Relaxed structures from a DFT study of a C dangling bond (backed by three Si, a C adatom on the hollow site) near the interface of SiO2 on the polar faces of 4H-SiC (model 3)

They can include metastable forms and reference structures, such as a clean host or a free molecule. Learned potentials proposed many of the starting structures, and made any amorphous part.

A periodic cell (C91H7O62Si119, charge -1), relaxed in r2SCAN:
279
Lattice="11.0972 0 0 -0.4268 11.089 0 -0.2774 0.1456 26.3739" pbc="T T T"
C 4.119 4.498 0.596
C 3.27 7.487 0.578
C 0.035 0.054 0.738
C 8.029 0.791 0.661
C 5.026 1.527 0.688
C 1.955 2.186 0.742
C 10.126 3.014 0.718
C 7.131 3.766 0.668
C 1.151 5.223 0.734
C 6.309 6.711 0.748
C 5.506 9.647 0.666
C 9.294 5.969 0.781
C 0.33 8.175 0.78
C 8.507 8.985 0.809
C 2.412 10.412 0.83
Si 3.712 2.754 1.227
Si 9.769 1.266 1.267
Si 6.734 2.029 1.302
Si 0.723 3.5 1.327
Si 8.845 4.244 1.313
Si 5.846 4.984 1.297
Si 2.862 5.741 1.257
Si 8.026 7.206 1.334
Si 5.009 7.943 1.292
Si 4.186 10.886 1.274
Si -0.108 6.458 1.359
Si 2.026 8.659 1.366
Si 10.226 9.447 1.399
Si 7.171 10.186 1.361
Si 1.622 0.545 1.611
C 9.727 1.277 3.19
C 6.724 2.022 3.189
C 3.72 2.761 3.155
C 0.744 3.499 3.219
C 8.852 4.237 3.205
C 5.856 4.981 3.184
C 2.881 5.731 3.168
C -0.1 6.46 3.241
C 8.014 7.217 3.218
C 5.006 7.941 3.187
C 7.163 10.164 3.23
C 4.166 10.889 3.188
C 2.037 8.666 3.251
C 10.174 9.426 3.273
C 1.612 0.544 3.399
Si 6.298 0.299 3.843
Si 8.437 2.51 3.832
Si 5.434 3.256 3.814
Si 2.456 4.001 3.823
Si 7.574 5.476 3.832
Si 4.581 6.216 3.826
Si 6.721 8.432 3.843
Si 3.341 1.048 3.88
Si 0.309 1.793 3.901
Si 10.562 4.736 3.855
Si 1.608 6.944 3.866
Si 9.723 7.696 3.874
Si 3.74 9.169 3.855
Si 0.765 9.886 3.94
Si 8.877 10.653 3.867
C 6.299 0.294 5.733
C 8.435 2.511 5.727
C 5.441 3.255 5.711
C 2.461 4 5.724
C 10.57 4.738 5.746
C 7.576 5.475 5.725
C 4.585 6.216 5.721
C 6.72 8.427 5.734
C 3.739 9.173 5.748
C 3.328 1.045 5.763
C 0.319 1.787 5.777
C 1.61 6.95 5.756
C 9.718 7.694 5.761
C 0.76 9.9 5.809
C 8.867 10.647 5.756
Si 1.61 0.552 6.405
Si 9.711 1.284 6.383
Si 6.722 2.022 6.351
Si 3.74 2.773 6.369
Si 0.756 3.513 6.385
Si 8.861 4.242 6.358
Si 5.864 4.983 6.35
Si 2.886 5.72 6.375
Si -0.097 6.464 6.389
Si 8.006 7.199 6.368
Si 5.013 7.935 6.371
Si 2.04 8.668 6.409
Si 10.142 9.414 6.411
Si 7.155 10.148 6.37
Si 4.17 10.894 6.383
C 6.72 2.018 8.228
C 3.733 2.771 8.245
C 8.87 4.246 8.234
C 5.862 4.983 8.232
C 8.012 7.201 8.246
C 1.605 0.552 8.292
C 9.715 1.279 8.253
C 0.76 3.512 8.268
C 2.882 5.722 8.262
C -0.092 6.473 8.274
C 5.009 7.932 8.255
C 2.035 8.673 8.293
C 10.144 9.418 8.296
C 7.156 10.139 8.252
C 4.162 10.891 8.26
Si 7.155 3.752 8.846
Si 10.988 0.057 8.934
Si 8.007 0.782 8.868
Si 5.003 1.536 8.879
Si 2.04 2.281 8.923
Si 10.145 3.002 8.881
Si 4.152 4.487 8.895
Si 1.179 5.237 8.916
Si 9.296 5.977 8.886
Si 6.307 6.71 8.875
Si 3.306 7.436 8.927
Si 0.328 8.195 8.948
Si 8.442 8.914 8.924
Si 5.444 9.656 8.888
Si 2.457 10.4 8.921
C 8.002 0.769 10.732
C 7.159 3.754 10.705
C 6.315 6.714 10.746
C 10.981 0.064 10.836
C 4.992 1.535 10.756
C 2.044 2.287 10.823
C 10.146 2.991 10.753
C 4.143 4.487 10.78
C 1.173 5.241 10.81
C 9.314 5.983 10.764
C 3.296 7.432 10.832
C 8.453 8.904 10.829
C 5.441 9.65 10.767
C 2.453 10.404 10.81
C 0.335 8.21 10.862
Si 6.721 2.019 11.305
Si 8.879 4.246 11.331
Si 5.871 4.985 11.329
Si 1.603 0.559 11.444
Si 9.663 1.293 11.441
Si 0.737 3.513 11.418
Si 5.023 7.918 11.399
Si 7.154 10.139 11.393
Si 4.17 10.892 11.398
Si 3.761 2.78 11.486
Si 2.87 5.699 11.483
Si -0.092 6.478 11.466
Si 8.021 7.157 11.451
Si 2.047 8.695 11.499
Si 10.146 9.438 11.519
C 6.71 1.97 13.101
C 8.937 4.268 13.138
C 5.832 5.01 13.13
C 1.606 0.589 13.323
C 9.61 1.304 13.35
C 0.717 3.519 13.294
C 5.023 7.894 13.267
C 7.14 10.106 13.26
C 4.181 10.882 13.277
C 3.795 2.786 13.446
C 2.854 5.682 13.435
C -0.063 6.498 13.376
C 8.024 7.109 13.361
C 2.078 8.722 13.436
C 10.153 9.463 13.478
Si 6.318 0.325 13.771
Si 0.23 1.797 13.839
Si 6.745 8.348 13.844
Si 3.362 1.037 13.915
Si 8.247 2.695 13.896
Si 5.701 3.318 13.929
Si 10.526 4.768 13.881
Si 7.524 5.214 13.919
Si 4.622 6.151 13.861
Si 2.396 3.91 14.042
Si 1.64 6.995 14.037
Si 9.703 7.683 14.011
Si 3.852 9.166 13.97
Si 8.776 10.673 13.994
Si 0.802 9.997 14.068
C 7.167 3.735 15.037
O 6.417 0.502 15.393
O 3.418 0.852 15.542
O 0.099 1.859 15.455
O 10.281 4.862 15.518
O 4.805 5.986 15.479
H 9.701 7.653 15.495
O 6.7 8.26 15.471
O 4.215 9.141 15.608
O 8.455 10.679 15.632
O 2.052 3.638 15.682
O 1.742 7.175 15.683
O 1.012 10.244 15.719
Si 7.102 11.096 16.448
Si 1.011 2.649 16.52
Si 5.547 8.747 16.498
Si 2.396 0.174 16.591
Si 10.517 4.882 17.107
Si 4.71 6.053 17.073
Si 1.858 6.745 17.237
O 1.701 1.448 17.346
O 6.305 9.942 17.296
O 7.909 1.186 17.466
O -0.006 3.421 17.517
O 3.178 5.88 17.516
O 5.213 7.538 17.521
O 0.597 5.855 17.565
O 5.509 4.875 17.807
O 2.728 10.539 17.811
O 9.324 5.499 18.026
O 1.824 7.869 18.408
Si 7.605 1.669 18.947
O 7.051 3.18 19.041
Si 5.738 4.105 19.195
Si 9.634 6.274 19.437
O 10.509 7.659 19.436
Si 2.589 10.536 19.42
O 4.478 3.175 19.628
O 6.534 0.682 19.689
Si 0.915 8.227 19.709
O 9.001 1.597 19.776
O 1.164 9.837 19.843
O 3.838 9.617 19.92
O 8.188 6.681 20.019
O 3.078 0.938 20.07
O 5.989 5.215 20.351
O 10.426 5.181 20.361
O 5.89 7.874 20.511
Si 3.862 2.183 20.757
Si 6.778 6.552 20.783
Si 4.786 8.936 21.036
O 1.369 7.626 21.162
Si 6.286 0.603 21.297
Si 9.057 1.688 21.378
O 5.038 1.549 21.68
O 2.931 3.048 21.756
O 9.419 3.184 21.826
Si 10.359 4.492 21.816
O 5.585 10.162 21.756
O 10.136 0.661 22
O 7.614 1.227 21.987
O 3.826 8.126 22.047
O 2.799 5.698 22.09
Si 2.476 7.277 22.288
O 0.698 4.137 22.441
O 7.112 6.394 22.369
Si 2.3 4.252 22.619
O 9.649 5.553 22.788
O 8.739 9.64 23.249
Si 8.257 6 23.426
Si 9.502 11.06 23.437
O 2.019 7.597 23.852
O -0.126 11.017 24.109
O 2.705 4.191 24.205
O 8.673 7.282 24.303
Si 8.06 8.743 24.414
O 9.034 0.833 24.462
O 7.761 4.922 24.496
O 6.453 8.62 24.516
O 5.276 4.128 24.602
O 7.148 2.435 24.656
O 3.962 9.114 24.678
O 5.962 11.107 24.659
O 4.081 6.407 24.751
Si 3.169 7.733 25.042
Si 3.916 4.824 25.103
Si 7.595 0.995 25.183
Si 6.757 3.88 25.191
Si 5.386 9.677 25.185
Si 0.82 0.392 25.557
O 1.361 1.967 25.694
O 8.542 9.441 25.783
O 1.745 10.548 25.779
H 4.755 1.656 25.963
H 9.882 3.183 25.993
H 0.82 5.362 26.008
H 6.051 6.854 26.027
H 9.053 6.129 26.067
H 0.052 8.332 26.057

A periodic cell (C91H7O62Si119, charge +1), relaxed in r2SCAN:
279
Lattice="11.0972 0 0 -0.4268 11.089 0 -0.2774 0.1456 26.3739" pbc="T T T"
C 4.121 4.497 0.594
C 3.271 7.486 0.581
C 0.036 0.054 0.739
C 8.03 0.789 0.662
C 5.027 1.526 0.688
C 1.956 2.185 0.742
C 10.127 3.013 0.718
C 7.133 3.765 0.667
C 1.152 5.222 0.734
C 6.309 6.71 0.75
C 5.506 9.646 0.667
C 9.295 5.968 0.783
C 0.33 8.174 0.782
C 8.507 8.983 0.81
C 2.413 10.411 0.834
Si 3.713 2.753 1.22
Si 9.769 1.264 1.26
Si 6.736 2.028 1.295
Si 0.723 3.499 1.322
Si 8.846 4.243 1.308
Si 5.847 4.982 1.29
Si 2.863 5.74 1.251
Si 8.026 7.205 1.33
Si 5.009 7.942 1.288
Si 4.187 10.885 1.269
Si -0.107 6.457 1.354
Si 2.026 8.658 1.363
Si 10.226 9.447 1.393
Si 7.171 10.185 1.356
Si 1.622 0.545 1.609
C 9.727 1.276 3.192
C 6.724 2.022 3.19
C 3.72 2.761 3.156
C 0.744 3.499 3.22
C 8.852 4.237 3.207
C 5.856 4.98 3.186
C 2.881 5.73 3.17
C -0.1 6.459 3.243
C 8.013 7.216 3.221
C 5.007 7.941 3.19
C 7.162 10.163 3.233
C 4.166 10.888 3.19
C 2.037 8.665 3.254
C 10.174 9.425 3.275
C 1.611 0.543 3.403
Si 6.298 0.298 3.835
Si 8.436 2.509 3.823
Si 5.434 3.256 3.805
Si 2.456 4.001 3.815
Si 10.562 4.736 3.847
Si 7.573 5.475 3.824
Si 4.58 6.215 3.818
Si 6.72 8.432 3.836
Si 3.74 9.169 3.848
Si 3.342 1.048 3.872
Si 0.308 1.793 3.893
Si 1.608 6.943 3.859
Si 9.723 7.696 3.866
Si 0.765 9.886 3.933
Si 8.877 10.653 3.86
C 6.298 0.293 5.735
C 8.434 2.511 5.73
C 5.44 3.255 5.714
C 2.46 3.999 5.728
C 10.569 4.739 5.748
C 7.575 5.475 5.728
C 4.584 6.216 5.723
C 6.719 8.427 5.738
C 3.327 1.045 5.766
C 0.318 1.787 5.78
C 1.609 6.949 5.759
C 9.717 7.694 5.764
C 3.738 9.172 5.751
C 0.759 9.9 5.811
C 8.867 10.647 5.76
Si 6.721 2.021 6.337
Si 8.861 4.243 6.344
Si 5.863 4.983 6.336
Si 1.609 0.552 6.392
Si 9.71 1.284 6.373
Si 3.739 2.773 6.358
Si 0.754 3.513 6.374
Si 2.885 5.72 6.365
Si -0.098 6.463 6.378
Si 8.005 7.199 6.358
Si 5.012 7.935 6.361
Si 2.039 8.668 6.4
Si 10.141 9.414 6.4
Si 7.154 10.148 6.359
Si 4.169 10.893 6.372
C 6.717 2.018 8.23
C 8.868 4.247 8.236
C 5.86 4.984 8.233
C 1.603 0.552 8.293
C 9.713 1.28 8.26
C 3.731 2.771 8.252
C 0.757 3.513 8.273
C 2.881 5.722 8.265
C -0.093 6.473 8.279
C 8.011 7.201 8.254
C 5.007 7.931 8.259
C 2.033 8.673 8.297
C 10.143 9.417 8.298
C 7.154 10.14 8.256
C 4.16 10.89 8.263
Si 7.153 3.752 8.821
Si 10.989 0.054 8.918
Si 8.003 0.781 8.854
Si 5.001 1.533 8.863
Si 2.034 2.281 8.908
Si 10.143 3.004 8.867
Si 4.151 4.49 8.879
Si 1.178 5.238 8.908
Si 9.298 5.977 8.874
Si 6.304 6.711 8.86
Si 3.303 7.437 8.916
Si 0.327 8.194 8.939
Si 8.441 8.918 8.909
Si 5.442 9.655 8.879
Si 2.455 10.4 8.91
C 7.996 0.771 10.739
C 7.156 3.753 10.694
C 10.982 0.061 10.836
C 4.99 1.534 10.761
C 2.032 2.287 10.824
C 10.14 2.995 10.76
C 4.144 4.49 10.789
C 1.173 5.242 10.816
C 9.314 5.981 10.775
C 6.313 6.712 10.753
C 3.294 7.432 10.834
C 8.452 8.912 10.831
C 5.438 9.648 10.771
C 2.451 10.405 10.812
C 0.332 8.208 10.869
Si 6.717 2.025 11.27
Si 8.866 4.245 11.298
Si 5.876 4.98 11.293
Si 1.602 0.556 11.435
Si 9.67 1.285 11.404
Si 3.743 2.775 11.445
Si 0.733 3.52 11.411
Si 8.022 7.173 11.415
Si 5.015 7.919 11.391
Si 7.146 10.138 11.386
Si 4.166 10.886 11.39
Si 2.867 5.705 11.477
Si -0.086 6.479 11.467
Si 2.045 8.697 11.493
Si 10.148 9.437 11.512
C 6.705 2.006 13.104
C 5.861 4.986 13.137
C 8.887 4.258 13.15
C 1.6 0.59 13.322
C 9.625 1.285 13.338
C 0.695 3.523 13.296
C 5.024 7.882 13.269
C 7.134 10.119 13.266
C 4.186 10.885 13.279
C 3.757 2.778 13.437
C 2.863 5.678 13.445
C -0.065 6.49 13.396
C 8.032 7.147 13.352
C 2.077 8.726 13.432
C 10.153 9.466 13.482
Si 6.313 0.324 13.791
Si 0.247 1.797 13.848
Si 8.333 2.6 13.807
Si 5.555 3.277 13.835
Si 7.553 5.367 13.829
Si 3.347 1.014 13.924
Si 10.517 4.768 13.915
Si 4.62 6.153 13.886
Si 6.728 8.37 13.852
Si 9.726 7.698 14.028
Si 3.849 9.162 13.975
Si 8.774 10.653 14.009
Si 2.367 3.925 14.054
Si 1.652 7.004 14.052
Si 0.805 9.996 14.078
C 7.147 3.75 14.951
O 6.45 0.582 15.397
O 3.417 0.852 15.544
O 0.074 1.869 15.456
O 10.174 4.822 15.53
O 4.877 5.931 15.481
H 9.686 7.657 15.508
O 6.705 8.253 15.474
O 4.232 9.148 15.602
O 8.452 10.69 15.637
O 2.034 3.633 15.68
O 1.789 7.206 15.682
O 1.014 10.248 15.718
Si 0.996 2.643 16.535
Si 5.551 8.746 16.508
Si 7.108 11.119 16.47
Si 2.4 0.167 16.608
Si 10.5 4.884 17.122
Si 4.726 6.034 17.086
Si 1.876 6.748 17.24
O 1.694 1.443 17.341
O 6.298 9.959 17.28
O 7.911 1.224 17.463
O -0.019 3.423 17.519
O 0.599 5.858 17.478
O 3.188 5.854 17.482
O 5.215 7.527 17.512
O 5.542 4.842 17.778
O 2.739 10.531 17.811
O 9.319 5.51 18.03
O 1.843 7.84 18.425
Si 7.62 1.673 18.974
O 7.067 3.187 19.034
Si 5.745 4.099 19.206
O 10.519 7.651 19.417
Si 2.599 10.532 19.431
Si 9.63 6.279 19.46
O 4.483 3.17 19.61
O 6.546 0.679 19.686
Si 0.92 8.22 19.723
O 9.021 1.596 19.779
O 1.171 9.831 19.826
O 3.85 9.615 19.915
O 8.184 6.687 20.025
O 3.082 0.941 20.054
O 5.978 5.233 20.328
O 10.432 5.173 20.348
O 5.89 7.879 20.516
Si 3.862 2.186 20.754
Si 6.775 6.559 20.798
Si 4.786 8.938 21.05
O 1.362 7.625 21.171
Si 6.293 0.604 21.302
Si 9.072 1.687 21.389
O 5.044 1.555 21.667
O 2.933 3.057 21.739
O 9.426 3.188 21.823
Si 10.367 4.495 21.817
O 5.587 10.167 21.76
O 10.143 0.654 22.003
O 7.62 1.235 21.98
O 2.803 5.702 22.088
O 3.817 8.134 22.051
Si 2.473 7.277 22.3
O 0.704 4.142 22.439
O 7.104 6.377 22.376
Si 2.306 4.255 22.618
O 9.65 5.571 22.763
O 8.736 9.636 23.25
Si 8.263 5.995 23.428
Si 9.505 11.052 23.442
O 2.013 7.597 23.858
O -0.124 11.007 24.112
O 2.716 4.186 24.2
O 8.668 7.276 24.307
Si 8.057 8.739 24.416
O 9.036 0.833 24.461
O 7.791 4.901 24.492
O 6.45 8.614 24.517
O 5.29 4.146 24.598
O 7.138 2.427 24.656
O 3.957 9.116 24.681
O 5.964 11.101 24.657
O 4.079 6.411 24.752
Si 3.167 7.736 25.045
Si 3.922 4.827 25.097
Si 7.596 0.99 25.18
Si 6.766 3.878 25.186
Si 5.385 9.674 25.182
Si 0.824 0.39 25.555
O 1.363 1.965 25.696
O 8.54 9.438 25.785
O 1.747 10.546 25.784
H 4.757 1.654 25.963
H 9.883 3.183 25.993
H 0.82 5.362 26.008
H 6.05 6.856 26.028
H 9.052 6.129 26.068
H 0.053 8.331 26.057

A periodic cell (C91H7O62Si119, net moment 1 μB), relaxed in r2SCAN:
279
Lattice="11.0972 0 0 -0.4268 11.089 0 -0.2774 0.1456 26.3739" pbc="T T T"
C 4.12 4.498 0.593
C 3.27 7.487 0.578
C 0.035 0.054 0.737
C 8.029 0.79 0.66
C 5.026 1.527 0.687
C 1.956 2.185 0.74
C 10.126 3.014 0.717
C 7.132 3.766 0.666
C 1.151 5.222 0.732
C 6.309 6.71 0.748
C 5.506 9.647 0.665
C 9.295 5.968 0.781
C 0.33 8.174 0.78
C 8.507 8.984 0.809
C 2.412 10.411 0.83
Si 3.713 2.754 1.223
Si 9.769 1.265 1.263
Si 6.735 2.029 1.298
Si 0.723 3.499 1.323
Si 8.846 4.244 1.31
Si 5.847 4.983 1.293
Si 2.863 5.741 1.253
Si 8.026 7.205 1.331
Si 5.009 7.942 1.288
Si 4.186 10.886 1.27
Si -0.108 6.457 1.356
Si 2.026 8.659 1.363
Si 10.226 9.447 1.395
Si 7.171 10.186 1.358
Si 1.622 0.545 1.609
C 9.727 1.276 3.189
C 6.724 2.022 3.188
C 3.72 2.761 3.154
C 0.744 3.499 3.218
C 8.852 4.237 3.205
C 5.856 4.981 3.184
C 2.882 5.73 3.167
C -0.1 6.46 3.24
C 8.014 7.217 3.218
C 5.007 7.941 3.187
C 7.162 10.163 3.23
C 4.166 10.888 3.188
C 2.037 8.666 3.251
C 10.174 9.426 3.273
C 1.611 0.544 3.399
Si 6.298 0.298 3.838
Si 8.437 2.509 3.826
Si 5.434 3.256 3.809
Si 2.456 4.001 3.817
Si 7.574 5.475 3.827
Si 4.581 6.215 3.821
Si 6.721 8.432 3.838
Si 3.342 1.048 3.875
Si 0.308 1.793 3.896
Si 10.562 4.736 3.85
Si 1.608 6.944 3.861
Si 9.723 7.696 3.869
Si 3.74 9.169 3.851
Si 0.765 9.886 3.935
Si 8.877 10.653 3.862
C 6.299 0.294 5.733
C 8.435 2.511 5.727
C 5.44 3.255 5.711
C 2.46 3.999 5.724
C 10.57 4.739 5.746
C 7.576 5.475 5.725
C 4.585 6.216 5.72
C 6.72 8.427 5.734
C 3.738 9.173 5.748
C 3.328 1.045 5.763
C 0.318 1.787 5.777
C 1.609 6.95 5.756
C 9.718 7.694 5.761
C 0.759 9.9 5.809
C 8.867 10.647 5.756
Si 6.722 2.022 6.343
Si 5.864 4.983 6.342
Si 1.609 0.552 6.397
Si 9.711 1.284 6.377
Si 3.74 2.773 6.362
Si 0.756 3.513 6.378
Si 8.861 4.242 6.35
Si 2.886 5.72 6.368
Si -0.098 6.464 6.382
Si 8.006 7.199 6.362
Si 5.012 7.935 6.364
Si 2.039 8.668 6.403
Si 10.142 9.414 6.405
Si 7.154 10.148 6.364
Si 4.17 10.893 6.376
C 6.719 2.018 8.228
C 3.732 2.771 8.246
C 8.869 4.247 8.234
C 5.861 4.984 8.231
C 8.012 7.201 8.248
C 1.604 0.553 8.292
C 9.714 1.279 8.255
C 0.759 3.512 8.269
C 2.881 5.722 8.261
C -0.092 6.473 8.274
C 5.009 7.932 8.255
C 2.034 8.673 8.293
C 10.143 9.418 8.296
C 7.155 10.14 8.253
C 4.161 10.89 8.26
Si 7.154 3.752 8.834
Si 10.988 0.056 8.925
Si 8.006 0.781 8.86
Si 5.002 1.535 8.869
Si 2.038 2.281 8.914
Si 10.144 3.003 8.873
Si 4.152 4.488 8.885
Si 1.179 5.238 8.91
Si 9.297 5.978 8.879
Si 6.306 6.71 8.866
Si 3.305 7.437 8.919
Si 0.328 8.195 8.942
Si 8.441 8.915 8.916
Si 5.443 9.656 8.881
Si 2.456 10.4 8.914
C 7.999 0.77 10.734
C 7.158 3.754 10.7
C 6.314 6.713 10.746
C 10.981 0.063 10.837
C 4.992 1.534 10.755
C 2.04 2.288 10.823
C 10.144 2.993 10.754
C 4.143 4.489 10.781
C 1.173 5.241 10.811
C 9.314 5.982 10.767
C 3.296 7.432 10.831
C 8.452 8.906 10.83
C 5.44 9.649 10.767
C 2.452 10.405 10.809
C 0.333 8.209 10.864
Si 6.719 2.022 11.287
Si 8.875 4.246 11.315
Si 5.872 4.984 11.311
Si 1.603 0.558 11.438
Si 9.666 1.29 11.422
Si 0.736 3.516 11.412
Si 8.021 7.162 11.433
Si 5.02 7.919 11.392
Si 7.151 10.138 11.387
Si 4.168 10.89 11.392
Si 3.754 2.778 11.464
Si 2.868 5.702 11.476
Si -0.089 6.478 11.464
Si 2.047 8.696 11.493
Si 10.147 9.437 11.514
C 6.711 1.996 13.101
C 8.906 4.26 13.142
C 5.85 4.994 13.13
C 1.603 0.59 13.322
C 9.616 1.298 13.347
C 0.706 3.521 13.293
C 5.025 7.887 13.265
C 7.137 10.113 13.262
C 4.186 10.885 13.275
C 3.781 2.783 13.444
C 2.86 5.68 13.437
C -0.065 6.492 13.384
C 8.026 7.122 13.36
C 2.078 8.725 13.431
C 10.153 9.464 13.479
Si 6.318 0.331 13.778
Si 0.239 1.797 13.843
Si 6.736 8.359 13.847
Si 3.356 1.025 13.918
Si 8.296 2.643 13.854
Si 5.623 3.298 13.884
Si 10.515 4.765 13.893
Si 7.538 5.292 13.877
Si 4.625 6.148 13.868
Si 2.382 3.919 14.045
Si 1.647 6.999 14.041
Si 9.715 7.689 14.018
Si 3.851 9.165 13.969
Si 8.775 10.662 14.001
Si 0.804 9.996 14.071
C 7.157 3.736 15.04
O 6.435 0.547 15.393
O 3.419 0.851 15.541
O 0.087 1.867 15.455
O 10.219 4.837 15.522
O 4.844 5.954 15.477
H 9.697 7.654 15.501
O 6.701 8.256 15.472
O 4.223 9.146 15.601
O 8.453 10.683 15.634
O 2.044 3.638 15.679
O 1.77 7.192 15.678
O 1.013 10.246 15.717
Si 1.007 2.648 16.526
Si 5.546 8.747 16.5
Si 7.104 11.106 16.458
Si 2.399 0.171 16.598
Si 10.509 4.884 17.111
Si 4.716 6.043 17.076
Si 1.868 6.749 17.235
O 1.7 1.447 17.341
O 6.299 9.951 17.286
O 7.908 1.206 17.462
O -0.008 3.425 17.517
O 0.595 5.863 17.514
O 3.181 5.865 17.496
O 5.21 7.533 17.513
O 5.524 4.858 17.789
O 2.733 10.534 17.81
O 9.321 5.501 18.027
O 1.835 7.854 18.415
Si 7.611 1.67 18.959
O 7.056 3.183 19.032
Si 5.739 4.103 19.198
Si 9.632 6.274 19.447
O 10.515 7.653 19.424
Si 2.593 10.533 19.424
O 4.479 3.172 19.617
O 6.539 0.68 19.686
Si 0.918 8.222 19.714
O 9.009 1.598 19.777
O 1.167 9.833 19.832
O 3.844 9.617 19.916
O 8.186 6.682 20.021
O 3.078 0.94 20.06
O 5.982 5.224 20.337
O 10.431 5.176 20.352
O 5.89 7.877 20.512
Si 3.86 2.184 20.754
Si 6.776 6.555 20.789
Si 4.786 8.937 21.042
O 1.366 7.625 21.164
Si 6.288 0.603 21.299
Si 9.063 1.688 21.383
O 5.039 1.552 21.672
O 2.931 3.053 21.745
O 9.422 3.187 21.823
Si 10.363 4.494 21.815
O 5.586 10.164 21.757
O 10.137 0.657 22
O 7.616 1.233 21.982
O 3.821 8.13 22.047
O 2.801 5.7 22.088
Si 2.474 7.277 22.293
O 0.701 4.14 22.44
O 7.106 6.383 22.371
Si 2.303 4.253 22.618
O 9.649 5.564 22.772
O 8.737 9.638 23.249
Si 8.26 5.997 23.425
Si 9.502 11.056 23.438
O 2.015 7.598 23.853
O -0.126 11.012 24.108
O 2.711 4.187 24.201
O 8.668 7.279 24.303
Si 8.057 8.741 24.414
O 9.034 0.834 24.459
O 7.779 4.908 24.491
O 6.45 8.617 24.515
O 5.284 4.14 24.598
O 7.141 2.43 24.655
O 3.959 9.116 24.678
O 5.962 11.104 24.656
O 4.079 6.41 24.75
Si 3.167 7.735 25.043
Si 3.919 4.826 25.099
Si 7.594 0.992 25.181
Si 6.762 3.879 25.187
Si 5.385 9.676 25.183
Si 0.822 0.391 25.555
O 1.361 1.966 25.693
O 8.54 9.439 25.783
O 1.745 10.547 25.779
H 4.756 1.655 25.962
H 9.882 3.183 25.992
H 0.82 5.362 26.007
H 6.051 6.855 26.026
H 9.053 6.129 26.066
H 0.052 8.331 26.056
